Relaxed surfaces of In3SnO6 (Ibca)

Miller indices refer to the conventional cell with roughly a = 10.2 Å, b = 10.2 Å, c = 10.2 Å. A slab's termination, or an adsorbate's site, needn't be the most stable one. Unless it was free, the lattice is the bulk crystal's, which may come from another functional.

A (111) slab (48 In, 96 O and 16 Sn atoms), relaxed in r2SCAN with the first 74 atoms held:
160
Lattice="14.4657 0 0 -7.2229 12.5451 0 0 0 25.3363" pbc="T T F"
O 6.937 0.161 10.412
O 10.942 6.01 10.441
O 3.884 6.532 10.425
O 12.483 3.428 10.508
O 3.878 0.036 10.589
O 5.261 9.138 10.582
O 1.906 9.21 10.632
O -0.292 6.354 10.676
O -1.659 9.58 10.68
Sn 8.795 1.209 11.004
In 3.826 4.343 11.007
In 1.796 7.091 11.008
In 9.029 7.091 11.008
Sn -2.049 7.482 11.004
In 0.215 10.615 11.007
In -0.015 4.214 11.191
In 7.218 4.214 11.191
In -3.626 10.486 11.191
In 3.607 10.486 11.191
Sn 2.019 0.945 11.378
In 5.407 1.336 11.373
In 12.64 1.336 11.373
In 10.61 4.084 11.374
Sn 5.641 7.218 11.378
In 6.998 10.357 11.374
O 0.262 2.073 11.705
O -5.594 11.392 11.702
O 5.307 11.762 11.75
O -3.908 8.391 11.793
O 1.952 11.834 11.8
O 3.494 2.417 11.941
O 1.953 4.999 11.873
O 10.552 1.895 11.956
O 7.499 8.266 11.97
O 7.32 2.233 12.202
O 5.518 5.168 12.206
O 8.872 5.239 12.257
O -1.669 7.375 13.08
O 1.686 7.447 13.131
O -0.117 10.381 13.134
O -0.296 4.348 13.367
O 3.709 10.197 13.395
O -3.349 10.719 13.38
O 5.251 0.78 13.536
O 11.111 4.224 13.543
O 5.25 7.616 13.463
O 1.896 0.853 13.587
O 12.797 1.222 13.635
O 6.941 10.542 13.631
In 0.205 2.258 13.962
Sn 1.562 5.397 13.958
In -3.407 8.53 13.962
In -5.437 11.279 13.963
In 1.796 11.279 13.963
Sn 5.184 11.669 13.958
In 3.597 2.128 14.146
In 10.829 2.128 14.146
In -0.015 8.401 14.146
In 7.218 8.401 14.146
In 6.988 1.999 14.329
Sn 9.252 5.133 14.333
In -1.826 5.523 14.328
In 5.407 5.523 14.328
In 3.377 8.272 14.329
Sn -1.592 11.405 14.333
O 10.548 0.033 14.748
O 8.862 3.035 14.657
O 5.297 3.404 14.704
O 7.495 6.26 14.66
O 1.943 3.477 14.755
O -5.28 9.186 14.828
O 3.319 6.083 14.911
O -3.739 6.605 14.896
O 0.266 12.454 14.925
O -0.041 2.076 7.323
O -5.558 11.472 7.275
O 5.5 11.616 7.293
O 7.095 8.532 7.515
O 3.544 1.819 7.643
O 7.261 2.012 7.627
O 11.104 2.309 7.682
O -1.966 11.737 7.718
O -1.927 4.97 7.818
O 9.038 5.062 7.789
O 5.598 5.526 7.763
Sn 5.24 3.259 7.86
O 3.975 8.313 7.853
In 14.45 0.023 8.041
In 9.091 2.932 8.07
In 7.417 6.474 8.057
Sn 2.109 9.326 8.145
In 11.193 0.184 8.243
In 1.8 2.79 8.233
In 10.808 6.206 8.228
Sn 8.736 9.612 8.164
In 7.138 0.049 8.266
In 3.732 6.314 8.294
In 5.441 9.716 8.299
In -3.878 12.397 8.301
Sn -1.545 3.015 8.39
In -0.261 6.135 8.473
In -1.81 9.782 8.476
O 1.645 6.986 8.713
O -1.94 7.646 8.761
O 0.201 10.546 8.83
O 3.252 4.271 8.88
O 9.224 7.667 8.913
O 9.282 0.741 9.066
O 0.288 4.05 9.097
O -3.944 10.221 9.089
O 3.579 10.799 9.075
O 12.874 1.024 9.323
O 7.312 10.592 9.313
O 1.562 0.944 9.406
O 5.574 3.183 10.141
O 8.922 3.249 10.227
O 7.106 6.218 10.24
O 0.097 6.396 15.096
O -1.719 9.366 15.109
O 1.629 9.432 15.196
O 5.641 11.67 15.931
O -0.109 2.022 16.023
O -5.671 11.59 16.014
O 11.148 2.393 16.247
O 6.915 8.565 16.24
O 3.624 1.816 16.262
O -2.079 11.874 16.271
O -2.021 4.947 16.423
O 7.002 2.069 16.507
O 3.951 8.344 16.456
O 9.143 4.968 16.576
O 5.558 5.629 16.623
In 9.013 2.832 16.86
In 7.464 6.479 16.864
Sn 8.749 9.6 16.946
In 11.081 0.218 17.035
In 1.762 2.898 17.037
In 3.471 6.301 17.042
In 7.288 0.021 17.07
In -3.605 6.409 17.109
In 5.403 9.824 17.103
In -3.99 12.43 17.093
Sn -1.533 3.002 17.172
Sn 5.095 3.289 17.191
In -0.024 0.046 17.296
In -0.214 6.14 17.279
In -1.888 9.683 17.266
O 3.228 4.302 17.483
O -1.835 7.553 17.547
O 9.13 7.645 17.519
Sn 1.964 9.356 17.476
O 9.169 0.878 17.618
O 1.605 7.089 17.573
O -3.901 10.306 17.654
O -0.058 10.602 17.709
O 3.659 10.795 17.694
O 0.108 4.083 17.821
O 1.703 0.998 18.044
O 7.244 10.538 18.013
O 12.761 1.142 18.061

A (011) slab (24 In, 48 O and 8 Sn atoms), relaxed in r2SCAN with the first 33 atoms held:
80
Lattice="8.8646 0 0 -2.9711 8.3518 0 0 0 27.5778" pbc="T T F"
Sn 4.254 2.857 11.016
Sn -1.664 7.033 11.016
O 6.329 3.244 11.112
In 7.216 1.163 11.241
O 2.045 2.913 11.161
O -0.462 5.246 11.163
O -0.712 8.213 12.489
O 1.993 6.184 12.625
In 4.254 6.381 12.603
O -0.451 2.217 12.8
In -1.469 4.164 12.827
In 1.478 8.34 12.827
O 6.377 6.112 12.853
O 3.934 2.145 13.028
In 1.673 1.947 13.05
O 6.638 0.116 13.165
In -1.29 7.165 14.413
O 6.388 3.082 14.491
O -0.403 5.085 14.542
O 3.881 5.415 14.493
Sn 7.59 1.295 14.638
Sn 1.672 5.471 14.638
O 2.004 3.386 14.733
O 0.812 0.762 14.784
O 0.879 7.533 14.782
In 4.261 3.248 14.862
O 6.798 0.003 16.11
In 7.217 4.29 16.225
O -2.22 6.487 16.247
O 3.67 1.767 16.422
In 1.494 2.073 16.448
In 4.441 6.249 16.448
O -0.682 2.38 16.475
In 4.822 2.995 7.11
O 0.855 1.397 7.319
Sn 1.775 5.426 7.291
O 7.004 3.284 7.545
O 0.304 7.22 7.503
O 5.735 0.936 7.647
Sn 7.687 1.329 7.686
In -1.65 7.628 7.744
O 5.139 7.672 7.711
O 3.816 4.79 7.823
In 4.302 0.09 8.924
O 0.915 4.223 8.909
O 3.748 2.274 9.093
In 4.47 6.233 9.133
In 1.587 2.175 9.152
O 6.637 5.959 9.293
O 2.323 6.578 9.312
In -1.227 4.086 9.369
O -0.597 1.912 9.609
O 2.052 0.054 9.709
In 1.702 5.101 10.745
O 5.055 0.791 10.925
O 5.131 7.557 10.93
O 3.95 4.903 11.023
O 2.234 6.026 16.61
O 5.027 4.113 16.79
In 1.652 8.195 16.753
O 2.194 3.472 17.98
O -0.828 5.003 17.998
O 1.006 0.709 18.052
In 7.598 0.897 18.056
O 5.491 1.11 18.342
Sn 4.224 2.768 18.313
Sn -1.606 7.023 18.251
O 5.083 7.12 18.279
O 0.403 7.374 18.323
In 1.372 5.409 18.632
O 5.318 3.929 19.611
O 8.046 2.05 19.734
In 1.277 2.346 19.714
O 3.247 1.822 19.849
O 2.786 6.393 19.831
In -1.409 4.102 19.88
In 4.719 5.914 19.992
O -2.056 6.226 20.137
O 0.639 4.28 20.294
In 4.657 0.089 20.495

A (101) slab (24 In, 48 O and 8 Sn atoms), relaxed in r2SCAN with the first 33 atoms held:
80
Lattice="8.8646 0 0 2.9385 8.3634 0 0 0 27.5059" pbc="T T F"
O 5.151 8.059 10.961
In 10.318 4.17 11.066
In 7.355 8.352 11.066
O 6.62 0.282 11.171
O 0.855 2.074 11.345
O 3.642 3.941 11.345
In 4.22 6.131 11.29
Sn 10.123 7.173 12.645
O 3.802 1.334 12.72
O 6.681 2.862 12.714
O 7.914 7.076 12.766
In 1.64 0.774 12.874
In 7.542 4.956 12.874
O 9.803 5.074 13.034
O 5.418 5.307 12.982
O 3.334 7.283 13.028
Sn 4.594 3.256 13.103
O 9.539 1.946 14.403
O 9.792 8.298 14.403
In 4.595 0.116 14.458
O 3.393 4.276 14.577
In 7.363 2.076 14.682
In 4.4 6.258 14.682
O 5.407 8.24 14.787
In 10.13 4.037 14.907
O 5.186 2.207 14.961
O 7.873 4.218 14.962
Sn 1.267 0.897 16.262
O 5.466 5.233 16.337
O 7.861 7.443 16.331
O 3.381 7.209 16.382
In 4.221 3.379 16.491
In 10.123 7.56 16.491
In 7.519 1.997 7.061
O 3.807 4.228 7.317
O 6.506 6.122 7.296
In 1.762 4.533 7.544
O 6.107 0.345 7.646
O 8.653 4.305 7.743
In 4.451 6.287 7.671
In 7.132 8.101 7.823
O 2.083 0.021 7.876
O 2.379 6.502 7.856
Sn 7.24 5.054 8.946
O 6.438 3.096 9.079
O 8.524 1.038 9.164
O 2.017 3.206 9.205
In 4.322 3.36 9.219
In 10.11 7.662 9.167
Sn 1.669 1.172 9.508
O 3.842 1.301 9.496
O 7.952 6.925 9.54
O 5.189 5.437 9.566
In 7.553 2.226 10.751
O 8.127 4.393 10.805
O 10.895 6.286 10.803
O 9.741 5.46 16.495
O 8.088 1.273 16.572
O 2.044 2.796 16.582
Sn 7.559 5.333 16.776
O 2.308 0.185 17.823
O 4.947 1.976 17.855
O 8.133 3.793 17.949
In 4.614 6.35 18.131
O 3.644 4.444 18.268
In 10.274 4.212 18.384
In 7.44 8.231 18.363
O 6.768 6.205 18.518
O 9.578 8.233 18.486
In 7.17 2.027 18.63
Sn 4.162 2.779 19.637
O 9.683 5.72 19.606
O 2.179 2.86 19.835
O 3.773 7.145 19.84
In 1.659 0.775 19.868
O 8.543 1.238 19.927
O 3.803 0.782 20.139
O 6.006 3.231 20.057
Sn 10.587 7.493 20.406
In 7.602 5.151 20.533

A (110) slab (24 In, 48 O and 8 Sn atoms), relaxed in r2SCAN with the first 34 atoms held:
80
Lattice="8.8646 0 0 -2.9549 8.3575 0 0 0 27.5359" pbc="T T F"
In 4.22 2.895 11.012
O 3.893 5.035 10.971
In -1.689 7.074 11.012
O 6.347 3.3 11.054
O -0.492 5.197 11.147
In 7.176 1.194 11.236
O 1.963 2.938 11.196
O -0.759 8.325 12.515
O 2.004 6.27 12.569
Sn 4.213 6.423 12.593
In 4.4 0.023 12.822
O -0.444 2.257 12.764
In 7.354 4.202 12.822
O 6.288 6.147 12.88
O 6.604 0.079 13.128
Sn 1.631 1.981 13.051
O 3.84 2.134 13.074
O 3.882 5.466 14.447
In -1.331 7.21 14.408
O 6.336 3.207 14.496
In 7.534 1.33 14.631
O -0.503 5.104 14.59
In 1.624 5.509 14.631
O 1.952 3.369 14.673
O 0.838 0.826 14.766
O 0.831 7.623 14.815
In 4.213 3.289 14.854
O 6.664 0.036 16.134
Sn 7.16 4.34 16.212
O 6.568 6.473 16.188
O 3.626 1.762 16.383
In 1.437 2.118 16.441
In 4.391 6.297 16.441
O -0.753 2.475 16.499
In 1.591 5.382 6.941
O 0.889 1.395 7.325
O 0.344 7.4 7.426
In 4.874 3.095 7.545
O 5.54 1.063 7.606
In 7.658 1.325 7.621
O 6.945 3.408 7.678
O 3.81 4.794 7.692
O 5.123 7.633 7.674
In -1.661 7.66 7.744
Sn 4.231 0.105 8.917
O 0.778 4.264 8.929
O 3.632 2.217 9.033
In 4.414 6.258 9.08
In 1.496 2.198 9.166
O 6.642 5.885 9.204
O 2.296 6.746 9.354
Sn -1.224 4.1 9.46
O -0.637 2.017 9.64
O 2.156 0.073 9.653
In 1.669 5.178 10.702
O 5.011 0.781 10.838
O 5.002 7.558 10.916
O 2.228 6.209 16.621
Sn 1.636 8.276 16.64
O 5.132 4.183 16.679
O 2.26 3.633 17.7
O -0.798 4.978 17.86
O 0.332 7.521 18.009
O 0.827 0.873 18.094
In 7.517 0.914 18.092
O 5.381 1.013 18.245
In -1.726 7.133 18.235
In 4.128 2.916 18.39
O 4.889 7.092 18.384
In 1.33 5.295 18.555
O 5.215 4.238 19.588
O 7.649 2.09 19.777
In 7.369 4.165 19.783
In 1.277 8.356 19.811
O 3.213 1.723 19.92
O 2.266 6.625 19.88
O 0.615 4.02 20.121
O -1.895 6.241 20.123
Sn 0.933 1.985 20.373
Sn 4.801 6.158 20.37
